Relaxed point defects in TiSn4O10 (P-421m)

Each is one defect in a periodic cell, named by the atoms that it adds and removes. Nearby atoms may have rearranged, and its site needn't be the most stable one. Unless it was free, the lattice is the bulk crystal's, which may come from another functional.

Sn in place of one O atom (O79Sn33Ti8, charge +2), loosely relaxed in r2SCAN:
120
Lattice="9.4508 0 0 0 9.4508 0 0 0 15.7915" pbc="T T T"
O 3.359 5.778 0.437
O 1.324 3.732 0.578
Ti 4.758 7.29 0.587
O 3.31 0.881 0.701
O 8.006 0.928 0.666
Ti 4.735 2.229 0.664
Ti 9.387 2.184 0.659
O 6.091 3.784 0.692
O 7.969 5.69 0.711
Ti 9.415 7.095 0.696
O 1.42 8.48 0.685
O 6.172 8.511 0.717
O 8.598 3.345 2.135
O 0.884 1.436 2.198
Sn 7.132 0.013 2.274
O 5.683 1.383 2.253
O 3.954 3.072 2.261
Sn 7.051 4.696 2.261
Sn 3.58 5.021 2.263
O 5.417 6.018 2.309
O 0.727 6.222 2.263
O 3.832 7.938 2.273
O 8.543 8.054 2.256
Sn 2.35 9.408 2.277
Sn 1.109 4.254 2.564
O 3.284 0.862 3.886
O 7.996 0.917 3.924
Sn 4.802 2.226 3.904
O 6.162 3.775 3.887
O 7.993 5.619 3.856
Sn 9.379 7.16 3.897
O 1.435 8.533 3.907
O 6.259 8.554 3.905
Sn 9.444 2.264 4.006
Sn 4.783 7.251 3.987
O 3.399 5.781 4.148
O 3.739 3.237 5.425
O 0.884 6.093 5.439
O 5.646 1.42 5.546
Sn 7.075 4.723 5.508
O 5.72 6.245 5.524
O 8.541 8 5.533
Sn 2.365 9.438 5.533
Sn 7.12 0.009 5.565
O 0.924 1.409 5.588
O 8.489 3.256 5.564
Sn 2.441 4.794 5.613
O 3.871 8.092 5.579
O 3.253 0.932 7.126
O 8.028 0.926 7.137
Sn 4.689 2.37 7.122
O 1.463 3.825 7.115
O 6.106 3.837 7.096
O 8.011 5.615 7.112
Sn 0.005 7.047 7.122
O 1.464 8.474 7.108
O 6.199 8.542 7.133
Sn 0.001 2.387 7.161
O 3.318 5.668 7.181
Sn 4.773 7.103 7.154
Sn 7.098 0.009 8.733
O 0.922 1.445 8.729
O 5.641 1.45 8.704
O 3.787 3.277 8.723
O 8.525 3.286 8.737
Sn 7.069 4.713 8.722
O 0.914 6.149 8.722
O 5.657 6.178 8.739
O 3.816 8.019 8.719
O 8.535 7.999 8.706
Sn 2.348 9.433 8.725
Sn 2.361 4.723 8.765
O 3.273 0.902 10.324
O 8.005 0.918 10.327
Sn 4.718 2.341 10.315
Sn 9.449 2.352 10.326
O 1.431 3.801 10.339
O 6.151 3.793 10.318
O 7.993 5.633 10.321
O 3.277 5.654 10.336
Sn 4.713 7.103 10.318
Sn 9.427 7.082 10.315
O 1.431 8.518 10.325
O 6.159 8.54 10.316
O 0.901 1.429 11.929
O 5.635 1.441 11.937
O 3.786 3.271 11.907
O 8.498 3.27 11.91
Sn 2.354 4.73 11.927
Sn 7.065 4.715 11.915
O 0.897 6.163 11.916
O 5.643 6.165 11.899
O 3.801 8.007 11.929
O 8.512 8.007 11.924
Sn 2.35 9.44 11.922
Sn 7.07 9.448 11.906
O 7.987 0.89 13.542
Sn 4.688 2.378 13.506
Sn 9.427 2.39 13.488
O 1.442 3.82 13.535
O 3.248 5.608 13.538
O 7.971 5.61 13.549
Sn 4.708 7.026 13.482
Sn 9.425 7.063 13.5
O 6.173 8.519 13.534
O 3.233 0.914 13.554
O 6.13 3.846 13.557
O 1.45 8.517 13.559
Ti 2.31 0.002 15.017
O 0.912 1.382 15.04
Ti 7.089 4.688 15.046
O 3.813 8.106 15.033
Ti 7.085 9.412 14.952
O 5.679 1.372 15.057
O 3.76 3.249 15.148
O 8.444 3.274 15.065
Ti 2.294 4.691 15.065
O 0.883 6.136 15.111
O 5.7 6.215 15.104
O 8.477 8.037 15.083

Sn in place of one O atom (O79Sn33Ti8, charge +4), loosely relaxed in r2SCAN:
120
Lattice="9.4508 0 0 0 9.4508 0 0 0 15.7915" pbc="T T T"
Sn 2.185 2.669 0.595
O 7.858 0.877 0.73
O 3.265 0.963 0.706
Ti 5.093 2.325 0.741
Ti 8.934 2.284 0.746
O 6.261 3.751 0.716
O 3.279 5.692 0.692
O 8.013 5.687 0.689
O 1.41 8.488 0.68
O 6.127 8.482 0.698
Ti 4.795 7.138 0.787
Ti 9.37 7.08 0.785
O 0.925 1.532 2.118
O 3.79 3.242 2.159
O 0.876 6.195 2.235
O 5.603 6.197 2.248
O 3.822 7.969 2.245
O 8.535 7.968 2.242
O 5.639 1.432 2.276
O 8.533 3.291 2.252
Sn 7.083 4.788 2.316
Sn 2.329 9.369 2.299
Sn 7.041 9.357 2.345
Sn 2.422 4.891 2.355
O 3.238 0.923 3.836
O 8.038 0.902 3.832
O 1.471 3.829 3.834
O 6.13 3.824 3.843
Sn 0.032 2.367 3.884
Sn 4.679 2.375 3.893
O 3.304 5.678 3.938
O 7.993 5.657 3.889
Sn 4.732 7.108 3.94
Sn 9.428 7.089 3.931
O 1.403 8.537 3.881
O 6.164 8.522 3.923
O 8.532 3.284 5.448
Sn 2.354 0.017 5.508
Sn 7.104 0.044 5.514
O 0.923 1.466 5.472
O 5.634 1.459 5.455
O 3.78 3.284 5.477
Sn 2.338 4.721 5.53
Sn 7.065 4.707 5.505
O 0.91 6.169 5.485
O 5.641 6.17 5.497
O 3.795 8.032 5.488
O 8.521 8.027 5.491
O 3.269 0.931 7.093
O 8.001 0.947 7.1
Sn 4.716 2.363 7.097
Sn 9.439 2.385 7.098
O 1.431 3.816 7.107
O 6.163 3.799 7.095
O 8.001 5.643 7.081
O 3.278 5.661 7.088
Sn 4.722 7.109 7.104
Sn 9.434 7.096 7.106
O 1.427 8.542 7.087
O 6.163 8.554 7.081
Sn 2.341 0.007 8.695
Sn 7.07 0.004 8.691
O 5.633 1.446 8.699
O 0.905 1.45 8.695
O 3.804 3.3 8.696
O 8.522 3.3 8.699
Sn 7.083 4.742 8.693
Sn 2.373 4.753 8.694
O 0.917 6.183 8.703
O 5.638 6.182 8.702
O 3.793 8.021 8.702
O 8.518 8.018 8.704
O 3.27 0.941 10.302
O 8.005 0.948 10.294
Sn 4.716 2.37 10.284
Sn 9.443 2.377 10.282
O 1.432 3.807 10.286
O 6.165 3.798 10.303
O 8.004 5.644 10.319
O 3.273 5.656 10.325
Sn 4.716 7.106 10.286
Sn 9.442 7.096 10.289
O 1.434 8.545 10.329
O 6.165 8.551 10.318
Sn 2.371 0.037 11.887
Sn 7.107 0.05 11.864
O 0.926 1.475 11.933
O 5.635 1.454 11.935
O 3.79 3.284 11.928
O 8.547 3.297 11.943
Sn 2.325 4.695 11.861
Sn 7.07 4.7 11.879
O 0.899 6.156 11.929
O 5.659 6.174 11.904
O 3.819 8.048 11.921
O 8.517 8.028 11.916
O 3.299 5.701 13.449
Sn 0.043 2.403 13.509
Sn 4.683 2.353 13.503
O 7.971 5.636 13.546
Sn 4.775 7.123 13.451
Sn 9.413 7.091 13.471
O 1.429 8.54 13.537
O 6.201 8.555 13.518
O 3.218 0.901 13.6
O 8.021 0.9 13.588
O 6.16 3.829 13.575
O 1.526 3.861 13.63
Ti 2.443 5.08 14.911
Ti 7.105 9.348 14.932
Ti 7.038 4.829 14.967
Ti 2.369 9.234 14.988
O 5.686 1.391 15.061
O 8.511 3.332 15.091
O 5.644 6.15 15.081
O 0.943 6.166 15.083
O 3.774 7.985 15.068
O 8.492 8.019 15.089
O 0.909 1.487 15.189
O 3.805 3.293 15.167

Sn in place of one O atom (O79Sn33Ti8, charge +6), loosely relaxed in r2SCAN:
120
Lattice="9.4508 0 0 0 9.4508 0 0 0 15.7915" pbc="T T T"
O 3.403 0.742 0.729
O 7.847 0.889 0.726
Ti 5.179 2.323 0.738
Ti 8.897 2.31 0.735
Sn 2.359 2.39 0.67
O 6.246 3.778 0.725
O 3.177 5.528 0.676
O 8.019 5.681 0.694
O 1.376 8.534 0.678
O 6.094 8.502 0.722
Ti 4.879 7.109 0.781
Ti 9.346 7.06 0.774
O 0.999 1.678 2.041
O 3.632 3.213 2.078
O 8.548 3.311 2.244
O 0.885 6.223 2.238
O 8.519 7.955 2.234
O 5.665 1.487 2.29
Sn 7.093 4.79 2.331
O 5.614 6.183 2.251
O 3.764 7.785 2.26
Sn 2.369 9.227 2.322
Sn 7.065 9.373 2.355
Sn 2.482 5.029 2.456
O 3.251 0.886 3.794
O 8.085 0.914 3.813
O 6.079 3.839 3.829
O 1.477 3.887 3.806
Sn 4.677 2.347 3.926
Sn 0.042 2.417 3.899
O 7.992 5.643 3.896
Sn 9.404 7.09 3.945
O 1.352 8.569 3.891
O 6.15 8.574 3.913
O 3.412 5.637 4.038
Sn 4.777 7.119 3.977
O 8.521 3.293 5.446
Sn 2.348 0.03 5.52
Sn 7.12 0.057 5.524
O 0.957 1.517 5.456
O 5.652 1.468 5.463
O 3.741 3.239 5.476
Sn 7.053 4.708 5.52
O 0.928 6.184 5.474
O 5.69 6.212 5.52
O 3.787 8.041 5.483
O 8.499 8.019 5.491
Sn 2.336 4.715 5.569
O 3.274 0.923 7.098
O 8.02 0.95 7.097
Sn 4.712 2.358 7.111
Sn 9.436 2.398 7.104
O 1.413 3.835 7.122
O 6.139 3.809 7.093
O 8.017 5.629 7.081
O 3.3 5.657 7.092
Sn 4.721 7.129 7.113
Sn 9.433 7.096 7.109
O 1.405 8.561 7.08
O 6.152 8.582 7.079
Sn 2.325 0.01 8.697
Sn 7.074 0.013 8.688
O 0.908 1.465 8.694
O 5.641 1.456 8.704
O 3.785 3.293 8.697
O 8.5 3.296 8.7
Sn 2.378 4.766 8.695
Sn 7.074 4.752 8.688
O 0.931 6.203 8.703
O 5.645 6.205 8.701
O 3.773 8.026 8.701
O 8.507 8.018 8.699
O 3.268 0.938 10.309
O 8.019 0.947 10.297
Sn 4.704 2.369 10.276
Sn 9.44 2.385 10.272
O 1.416 3.82 10.276
O 6.135 3.809 10.298
O 8.007 5.639 10.315
O 3.292 5.658 10.319
Sn 4.714 7.127 10.274
Sn 9.43 7.102 10.278
O 1.411 8.561 10.337
O 6.155 8.57 10.314
Sn 7.107 0.055 11.848
Sn 2.324 4.706 11.822
Sn 2.359 0.04 11.881
O 5.643 1.464 11.936
O 3.752 3.261 11.94
O 8.519 3.299 11.938
Sn 7.051 4.701 11.853
O 0.903 6.164 11.922
O 5.68 6.195 11.888
O 8.496 8.026 11.918
O 3.813 8.054 11.926
O 0.942 1.507 11.951
O 3.343 5.691 13.406
Sn 4.803 7.124 13.422
Sn 9.401 7.086 13.448
Sn 4.664 2.33 13.483
Sn 0.03 2.441 13.486
O 7.959 5.63 13.537
O 1.402 8.545 13.533
O 6.189 8.586 13.528
O 3.22 0.86 13.649
O 8.055 0.903 13.61
O 6.109 3.846 13.593
O 1.496 3.902 13.629
Ti 2.437 5.09 14.808
Ti 7.046 4.823 14.936
Ti 7.136 9.351 14.91
O 5.703 1.431 15.044
Ti 2.412 9.1 14.969
O 8.485 3.36 15.08
O 0.941 6.184 15.067
O 5.647 6.151 15.084
O 3.742 7.849 15.064
O 8.473 8.01 15.087
O 3.67 3.251 15.193
O 0.93 1.679 15.258

Sn in place of one O atom (O79Sn33Ti8, charge +5, atomic moments summing to 0.7 μB), loosely relaxed in r2SCAN:
120
Lattice="9.4508 0 0 0 9.4508 0 0 0 15.7915" pbc="T T T"
O 3.327 0.873 0.715
O 7.85 0.88 0.727
Ti 5.128 2.309 0.732
Ti 8.914 2.291 0.73
Sn 2.262 2.55 0.656
O 6.246 3.758 0.719
O 3.246 5.623 0.683
O 8.014 5.68 0.691
O 1.396 8.502 0.677
O 6.11 8.491 0.71
Ti 4.833 7.117 0.787
Ti 9.361 7.065 0.779
O 0.972 1.582 2.091
O 3.705 3.227 2.126
O 8.546 3.296 2.242
O 0.884 6.206 2.236
O 8.527 7.959 2.237
O 5.649 1.46 2.282
Sn 7.086 4.783 2.319
O 5.609 6.192 2.251
O 3.797 7.891 2.254
Sn 2.343 9.306 2.309
Sn 7.052 9.364 2.349
Sn 2.464 4.971 2.409
O 3.249 0.9 3.82
O 8.064 0.907 3.823
O 6.102 3.832 3.835
O 1.478 3.861 3.815
Sn 0.039 2.393 3.889
Sn 4.675 2.361 3.909
O 7.996 5.643 3.889
Sn 9.413 7.09 3.937
O 1.376 8.553 3.888
O 6.159 8.551 3.92
O 3.359 5.666 3.994
Sn 4.755 7.122 3.959
O 8.524 3.286 5.444
Sn 2.351 0.024 5.515
Sn 7.113 0.053 5.52
O 0.945 1.498 5.464
O 5.646 1.468 5.459
O 3.758 3.262 5.476
Sn 7.058 4.708 5.512
O 0.919 6.179 5.48
O 5.669 6.196 5.508
O 3.79 8.037 5.49
O 8.506 8.018 5.492
Sn 2.336 4.719 5.552
O 3.275 0.925 7.096
O 8.015 0.945 7.098
Sn 4.714 2.362 7.103
Sn 9.437 2.392 7.1
O 1.416 3.831 7.115
O 6.147 3.809 7.093
O 8.013 5.633 7.081
O 3.294 5.657 7.091
Sn 4.723 7.12 7.11
Sn 9.434 7.096 7.108
O 1.411 8.556 7.084
O 6.154 8.572 7.081
Sn 2.334 0.01 8.696
Sn 7.071 0.009 8.689
O 0.91 1.462 8.694
O 5.641 1.456 8.7
O 3.791 3.294 8.697
O 8.506 3.295 8.698
Sn 7.079 4.748 8.69
Sn 2.376 4.761 8.693
O 0.927 6.197 8.703
O 5.646 6.198 8.703
O 3.78 8.021 8.702
O 8.507 8.015 8.702
O 3.274 0.936 10.305
O 8.015 0.944 10.295
Sn 4.712 2.369 10.28
Sn 9.44 2.382 10.276
O 1.42 3.817 10.28
O 6.148 3.807 10.3
O 8.009 5.639 10.317
O 3.284 5.655 10.322
Sn 4.715 7.117 10.281
Sn 9.435 7.1 10.283
O 1.42 8.555 10.332
O 6.158 8.563 10.316
Sn 2.323 4.7 11.841
Sn 2.365 0.037 11.883
Sn 7.108 0.053 11.857
O 0.933 1.49 11.937
O 5.642 1.462 11.934
O 3.771 3.275 11.93
O 8.532 3.295 11.942
Sn 7.06 4.7 11.867
O 0.904 6.162 11.925
O 5.668 6.185 11.897
O 3.811 8.047 11.923
O 8.506 8.024 11.917
O 3.317 5.697 13.432
Sn 4.786 7.125 13.439
Sn 4.671 2.343 13.489
Sn 0.038 2.415 13.498
O 7.965 5.631 13.542
Sn 9.41 7.086 13.462
O 1.415 8.545 13.538
O 6.196 8.569 13.519
O 3.216 0.887 13.616
O 8.039 0.896 13.6
O 6.129 3.84 13.583
O 1.515 3.872 13.628
Ti 2.444 5.073 14.858
Ti 7.121 9.341 14.92
O 5.693 1.408 15.047
Ti 7.041 4.823 14.952
Ti 2.393 9.178 14.982
O 8.493 3.343 15.082
O 0.942 6.162 15.077
O 5.643 6.153 15.083
O 3.763 7.936 15.065
O 8.482 8.01 15.088
O 0.913 1.563 15.226
O 3.742 3.276 15.182
